Relaxed surfaces of NaSiB3 (R-3m)

Miller indices refer to the conventional cell with roughly a = 5.1 Å, c = 15.9 Å. A slab's termination, or an adsorbate's site, needn't be the most stable one. Unless it was free, the lattice is the bulk crystal's, which may come from another functional.

A (0001) slab (18 B, 6 Na and 6 Si atoms), relaxed in r2SCAN+rVV10:
30
Lattice="5.0495 0 0 -2.5248 4.373 0 0 0 29.0392" pbc="T T F"
Na 0 0 7.337
Si 2.525 1.458 7.798
B -0.869 2.413 8.47
B 0.869 2.413 8.47
B 0 3.919 8.47
B 0 1.9 9.915
B -0.88 3.423 9.915
B 0.88 3.423 9.915
Si 0 0 10.68
Na 2.525 1.458 11.016
Na 0 2.915 12.721
Si 0 0 13.043
B 1.647 0.951 13.806
B 3.402 0.951 13.806
B 2.525 2.471 13.806
B 2.525 0.444 15.233
B 1.647 1.964 15.233
B 3.402 1.964 15.233
Si 0 2.915 15.996
Na 0 0 16.318
Na 2.525 1.458 18.023
Si 0 2.915 18.359
B 0 1.016 19.124
B -1.645 3.865 19.124
B 1.645 3.865 19.124
B 0.869 0.502 20.569
B 4.18 0.502 20.569
B 2.525 3.369 20.569
Si 2.525 1.458 21.241
Na 0 2.915 21.702
